Relaxed surfaces of KHf2N3 (I4/mmm)

Miller indices refer to the conventional cell with roughly a = 4.1 Å, c = 11.0 Å. A slab's termination, or an adsorbate's site, needn't be the most stable one. Unless it was free, the lattice is the bulk crystal's, which may come from another functional.

A (101) slab (16 Hf, 8 K and 24 N atoms), relaxed in PBEsol:
48
Lattice="6.1673 0 0 2.6949 7.6953 0 0 0 30.8345" pbc="T T F"
K 6.061 0.016 7.802
N 3.126 1.043 8.732
N 4.444 4.941 8.775
Hf 4.34 2.816 9.058
Hf 5.706 6.624 9.107
N 6.1 2.108 9.666
N 7.51 6.09 9.716
Hf 1.742 1.559 10.326
Hf 3.089 5.388 10.357
N 3.128 3.215 10.659
N 4.452 7.088 10.66
K 4.814 0.491 11.599
K 6.165 4.304 11.575
N 1.707 1.565 12.521
N 3.082 5.397 12.545
Hf 3.057 3.245 12.822
Hf 4.404 7.101 12.817
N 4.81 2.634 13.525
N 6.161 6.483 13.513
Hf 6.576 2.017 14.201
Hf 7.924 5.864 14.201
N 1.732 3.712 14.464
N 3.085 7.56 14.465
K 3.474 0.94 15.425
K 4.819 4.795 15.409
N 6.56 2.023 16.371
N 7.902 5.871 16.369
Hf 1.717 3.718 16.633
Hf 3.063 7.567 16.634
N 3.482 3.101 17.31
N 4.826 6.948 17.321
Hf 5.236 2.49 18.013
Hf 6.583 6.33 18.017
N 5.211 0.338 18.29
N 6.585 4.17 18.314
K 3.478 5.244 19.236
K 2.127 1.431 19.26
N 5.165 2.52 20.176
N 6.535 6.342 20.174
Hf 5.203 0.348 20.478
Hf 6.55 4.176 20.508
N 3.477 7.341 21.118
N 2.192 3.627 21.169
Hf 5.281 6.806 21.728
Hf 3.952 2.919 21.777
N 3.848 0.794 22.059
N 5.167 4.692 22.103
K 2.232 5.719 23.033

A (101) slab (8 Hf, 4 K and 12 N atoms), relaxed in PBEsol with the first 9 atoms held:
24
Lattice="4.0768 0 0 -2.0384 5.8207 0 0 0 29.8798" pbc="T T F"
N 2.038 1.126 12.553
Hf 0 1.815 12.811
N 0 3.679 13.508
Hf 0 5.544 14.205
N 0 0.412 14.463
K 2.038 2.965 15.417
N 0 5.519 16.372
Hf 0 0.387 16.629
N 0 2.252 17.327
K 2.038 5.722 7.72
N 2.038 2.596 8.744
Hf 0 3.181 9.081
N 0 5.112 9.6
Hf 2.038 1.148 10.38
N 0 1.859 10.632
K 2.038 4.4 11.655
Hf 0 4.112 18.049
N 2.038 4.818 18.263
K 2.038 1.55 19.282
N 0 4.075 20.164
Hf 2.038 4.813 20.508
N 0 0.92 21.024
Hf 0 2.74 21.778
N 2.038 3.339 22.008

A (100) slab (12 Hf, 6 K and 18 N atoms), relaxed in PBEsol:
36
Lattice="4.0768 0 0 0 10.9043 0 0 0 25.7519" pbc="T T F"
K 0 0 7.645
N 2.038 2.778 7.791
N 2.038 8.127 7.791
Hf 0 3.51 7.891
Hf 0 7.394 7.891
N 0 5.452 8.056
N 2.038 0 9.684
Hf 2.038 1.999 9.766
N 0 2.769 9.815
N 0 8.136 9.815
Hf 2.038 8.905 9.766
K 2.038 5.452 9.884
K 0 0 11.802
N 2.038 2.72 11.847
N 2.038 8.184 11.847
Hf 0 3.467 11.88
N 0 5.452 11.932
Hf 0 7.437 11.88
N 2.038 0 13.819
Hf 2.038 1.985 13.872
N 0 2.732 13.905
K 2.038 5.452 13.95
N 0 8.173 13.905
Hf 2.038 8.92 13.872
K 0 0 15.868
N 2.038 2.684 15.937
N 2.038 8.221 15.937
Hf 0 3.453 15.986
Hf 0 7.452 15.986
N 0 5.452 16.068
N 2.038 0 17.696
Hf 2.038 1.942 17.861
Hf 2.038 8.962 17.861
N 0 2.674 17.961
N 0 8.23 17.961
K 2.038 5.452 18.107

A (213) slab (28 Hf, 14 K and 42 N atoms), relaxed in PBEsol:
84
Lattice="9.1159 0 0 -1.8232 12.1992 0 0 0 27.123" pbc="T T F"
K 5.365 0.744 7.929
Hf 7.929 3.133 7.899
Hf 6.969 9.187 7.93
N 6.197 3.99 8.283
N 5.268 10.16 8.316
N 8.016 1.291 8.618
N 7.215 7.415 8.721
N -0.245 4.316 9.126
N -1.15 10.422 9.086
K 0.893 7.768 9.327
K 1.723 1.743 9.398
Hf 4.536 3.874 9.569
Hf 7.194 5.59 9.572
Hf 3.651 9.925 9.623
Hf 6.303 11.684 9.562
N 1.879 10.962 9.9
N 2.756 4.827 9.959
N 4.459 2 10.254
N 3.547 8.151 10.464
N 5.462 5.218 10.786
N 4.551 11.367 10.772
Hf 0.915 4.608 10.933
Hf 0.014 10.707 10.89
Hf 4.491 0.248 11.223
K 7.276 2.465 11.158
Hf 3.586 6.334 11.243
K 6.385 8.546 11.181
N 8.173 5.766 11.461
N 7.276 11.857 11.454
N 0.024 8.951 11.831
N 0.92 2.831 11.851
N 0.887 12.162 12.346
N 1.792 6.048 12.369
Hf 6.39 5.46 12.696
Hf 5.473 11.568 12.685
Hf 0.927 1.067 12.774
K 3.581 3.286 12.822
Hf 0.021 7.183 12.761
K 2.661 9.383 12.838
N 5.458 0.418 13.166
N 4.548 6.481 13.186
N 6.387 3.671 13.563
N 5.464 9.786 13.56
N 7.303 6.976 13.937
N 8.216 0.84 13.957
Hf 3.631 0.19 14.349
K 0.073 4.073 14.285
K -0.846 10.17 14.301
Hf 6.377 1.888 14.438
Hf 2.714 6.274 14.362
Hf 5.46 7.996 14.427
N 1.848 1.295 14.778
N 0.942 7.408 14.754
N 2.71 4.506 15.292
N 1.814 10.625 15.272
N 4.575 1.599 15.669
N 3.678 7.691 15.662
Hf 0.067 1.01 15.9
K 5.466 4.911 15.942
Hf -0.851 7.122 15.88
K 4.574 10.991 15.965
Hf 2.721 2.75 16.233
Hf 1.82 8.848 16.19
N 6.389 8.238 16.337
N 7.3 2.09 16.351
N 8.304 5.305 16.659
N 7.391 11.456 16.869
N 0.855 2.495 17.223
N -0.021 8.629 17.164
Hf 8.2 3.531 17.5
Hf 5.548 1.772 17.561
Hf 4.657 7.867 17.551
Hf 7.314 9.583 17.554
K 1.011 11.713 17.725
K 1.842 5.688 17.796
N 3.885 3.034 18.037
N 2.98 9.141 17.997
N 4.635 6.042 18.402
N 3.835 12.165 18.505
N 6.583 3.297 18.807
N 5.654 9.466 18.84
K 8.309 0.514 19.194
Hf 4.882 4.269 19.193
Hf 3.922 10.324 19.224

A (112) slab (10 Hf, 5 K and 15 N atoms), relaxed in PBEsol:
30
Lattice="5.7654 0 0 0 6.1673 0 0 0 27.6146" pbc="T T F"
Hf 0 2.923 7.958
N 0 4.757 8.694
K 2.883 4.765 8.667
N 1.378 1.847 8.82
N 4.388 1.847 8.82
Hf 0 0.386 9.663
Hf 2.883 1.745 10.3
N 1.439 0.363 11.243
N 4.327 0.363 11.243
K 0 3.465 11.295
N 2.883 3.482 11.259
Hf 2.883 5.236 12.182
Hf 0 0.358 12.875
N 0 2.125 13.807
K 2.883 2.125 13.807
N 1.439 5.209 13.807
N 4.326 5.209 13.807
Hf 0 3.892 14.739
Hf 2.883 5.182 15.433
K 0 0.785 16.32
N 2.883 0.768 16.356
N 1.439 3.887 16.372
N 4.327 3.887 16.372
Hf 2.883 2.505 17.314
Hf 0 3.864 17.951
N 1.378 2.403 18.795
N 4.388 2.403 18.795
N 0 5.66 18.921
K 2.883 5.652 18.947
Hf 0 1.327 19.657
